Relaxed surfaces of ZrRu2Ge (Fm-3m)

Miller indices refer to the conventional cell with roughly a = 6.2 Å. A slab's termination, or an adsorbate's site, needn't be the most stable one. Unless it was free, the lattice is the bulk crystal's, which may come from another functional.

A (110) slab (7 Ge, 14 Ru and 7 Zr atoms), relaxed in r2SCAN+rVV10:
28
Lattice="4.4033 0 0 0 6.2272 0 0 0 28.2099" pbc="T T F"
Zr 0 3.114 7.392
Ge 0 0 7.48
Ru 2.202 1.476 7.631
Ru 2.202 4.751 7.631
Ge 2.202 3.114 9.635
Zr 2.202 0 9.738
Ru 0 1.596 9.67
Ru 0 4.631 9.67
Ge 0 0 11.905
Ru 2.202 1.564 11.919
Zr 0 3.114 11.885
Ru 2.202 4.663 11.919
Zr 2.202 0 14.105
Ru 0 1.559 14.105
Ge 2.202 3.114 14.105
Ru 0 4.668 14.105
Ge 0 0 16.305
Ru 2.202 1.564 16.291
Zr 0 3.114 16.325
Ru 2.202 4.663 16.291
Zr 2.202 0 18.472
Ru 0 1.596 18.54
Ru 0 4.631 18.54
Ge 2.202 3.114 18.575
Ru 2.202 1.476 20.579
Ru 2.202 4.751 20.579
Ge 0 0 20.73
Zr 0 3.114 20.818

A (331) slab (16 Ge, 32 Ru and 16 Zr atoms), relaxed in r2SCAN+rVV10:
64
Lattice="8.8066 0 0 2.2017 9.5968 0 0 0 26.429" pbc="T T F"
Ge 2.183 9.492 7.72
Ru 4.236 8.023 8.057
Ru 8.964 7.987 8.07
Zr 2.216 6.431 8.17
Zr 6.584 6.404 8.215
Ru 4.42 4.932 8.761
Ru 8.787 4.915 8.754
Ge 2.168 3.506 8.899
Ge 6.635 3.493 8.909
Ru 8.804 2.046 9.288
Ru 4.403 2.237 9.385
Zr 2.271 0.56 9.476
Zr 6.529 0.554 9.48
Ru 6.607 8.493 9.945
Ru 2.2 8.568 10.046
Ge 8.82 7.045 10.361
Ge 4.391 7.066 10.355
Ru 2.198 5.583 10.719
Ru 6.607 5.57 10.707
Zr 8.807 4.02 11.122
Zr 4.401 4.053 11.158
Ru 2.197 2.502 11.441
Ru 6.607 2.497 11.442
Ge 4.396 0.994 11.714
Ge 8.812 1.001 11.716
Ru 4.408 9.124 12.076
Ru 8.799 9.116 12.07
Zr 2.198 7.618 12.521
Zr 6.606 7.618 12.482
Ru 4.407 6.114 12.849
Ru 8.802 6.09 12.842
Ge 2.188 4.55 13.212
Ge 6.619 4.542 13.217
Ru 4.399 2.978 13.58
Ru 8.812 3.002 13.587
Zr 2.2 1.473 13.947
Zr 6.608 1.474 13.908
Ru 2.209 9.572 14.359
Ru 6.6 9.565 14.353
Ge 4.41 8.097 14.715
Ge 8.801 8.091 14.713
Ru 2.2 6.595 14.987
Ru 6.61 6.589 14.988
Zr 4.406 5.039 15.271
Zr 8.807 5.071 15.307
Ru 2.2 3.521 15.722
Ru 6.609 3.509 15.71
Ge 4.415 2.026 16.074
Ge 8.793 2.047 16.068
Ru 6.606 0.524 16.383
Ru 2.199 0.599 16.484
Zr 2.278 8.537 16.949
Ru 4.404 6.855 17.044
Zr 6.536 8.532 16.953
Ru 8.809 7.046 17.141
Ge 2.172 5.598 17.52
Ge 6.638 5.586 17.53
Ru 4.387 4.159 17.667
Ru 8.826 4.176 17.674
Zr 2.222 2.688 18.214
Zr 6.59 2.661 18.259
Ru 4.571 1.069 18.372
Ru 8.649 1.105 18.359
Ge 8.826 9.196 18.709

A (100) slab (10 Ge, 20 Ru and 10 Zr atoms), relaxed in r2SCAN+rVV10:
40
Lattice="6.2272 0 0 0 6.2272 0 0 0 30.568" pbc="T T F"
Ru 1.557 1.557 7.782
Ru 1.557 4.67 7.782
Zr 3.193 0 8.93
Zr 6.148 3.114 8.93
Ge 0.064 0 9.115
Ge 3.049 3.114 9.115
Ru 1.557 1.557 10.603
Ru 4.67 1.557 10.587
Ru 1.557 4.67 10.603
Ru 4.67 4.67 10.587
Ge 3.118 0 12.155
Zr 6.226 0 12.168
Zr 3.115 3.114 12.168
Ge 6.222 3.114 12.155
Ru 1.557 1.557 13.726
Ru 4.67 1.557 13.728
Ru 1.557 4.67 13.726
Ru 4.67 4.67 13.728
Ge 0.003 0 15.284
Zr 3.113 0 15.284
Zr 0 3.114 15.284
Ge 3.111 3.114 15.284
Ru 1.557 1.557 16.842
Ru 4.67 1.557 16.84
Ru 1.557 4.67 16.842
Ru 4.67 4.67 16.84
Ge 3.118 0 18.413
Zr 6.226 0 18.4
Zr 3.115 3.114 18.4
Ge 6.222 3.114 18.413
Ru 1.557 1.557 19.965
Ru 4.67 1.557 19.981
Ru 1.557 4.67 19.965
Ru 4.67 4.67 19.981
Ge 0.064 0 21.453
Ge 3.049 3.114 21.453
Zr 3.193 0 21.638
Zr 6.148 3.114 21.638
Ru 1.557 1.557 22.786
Ru 1.557 4.67 22.786

A (210) slab (16 Ge, 32 Ru and 16 Zr atoms), relaxed in r2SCAN+rVV10:
64
Lattice="7.6268 0 0 -2.5423 11.3693 0 0 0 26.1396" pbc="T T F"
Ru 6.251 2.413 7.768
Ru -0.101 5.028 7.804
Zr 4.985 4.59 8.169
Ge -1.252 7.298 8.248
Zr -0.025 10.243 8.227
Ge 3.823 1.777 8.271
Ru 1.385 1.126 8.943
Ru 2.473 3.885 8.966
Ru 3.951 6.916 9.027
Ru 5.213 9.507 8.982
Zr 6.347 0.485 9.373
Zr 1.326 6.339 9.414
Ge -0.005 3.362 9.642
Ge 2.622 9.079 9.617
Ru 1.285 11.331 10.244
Ru 5.076 2.843 10.3
Ru -1.257 5.658 10.307
Ru 0.064 8.554 10.26
Ge 3.793 5.12 10.927
Ge -1.298 10.817 10.938
Zr 2.543 2.263 11.005
Zr 5.13 7.949 11.05
Ru -0.054 1.673 11.627
Ru 1.27 4.593 11.636
Ru 2.532 7.387 11.675
Ru 3.806 10.259 11.659
Ge 5.087 1.133 12.374
Zr 6.362 3.971 12.379
Ge 0.024 6.806 12.369
Zr 1.281 9.67 12.379
Ru 2.535 0.561 13.071
Ru 3.821 3.419 13.068
Ru 5.073 6.221 13.069
Ru -1.259 9.127 13.071
Zr 7.621 0.009 13.761
Ge 1.268 2.846 13.765
Zr 2.533 5.679 13.761
Ge 3.789 8.542 13.771
Ru 6.409 2.306 14.513
Ru 0.008 5.089 14.48
Ru 1.281 7.962 14.465
Ru 2.544 10.756 14.503
Zr 3.813 1.717 15.134
Zr -1.317 7.399 15.09
Ge 5.111 4.531 15.202
Ge 0.021 10.228 15.213
Ru 1.28 1.136 15.84
Ru 5.07 9.691 15.832
Ru 2.529 4.018 15.895
Ru 3.749 6.794 15.88
Ge 6.361 0.617 16.497
Ge 1.191 6.269 16.523
Zr 2.488 9.01 16.726
Zr 0.009 3.494 16.766
Ru -0.137 8.432 17.113
Ru 3.883 0.094 17.174
Ru 4.971 2.854 17.196
Ru 6.227 5.842 17.157
Ge 2.533 2.202 17.869
Zr 3.839 5.106 17.912
Ge 5.066 8.051 17.892
Zr -1.172 10.758 17.97
Ru 3.914 10.32 18.336
Ru 0.105 1.566 18.371
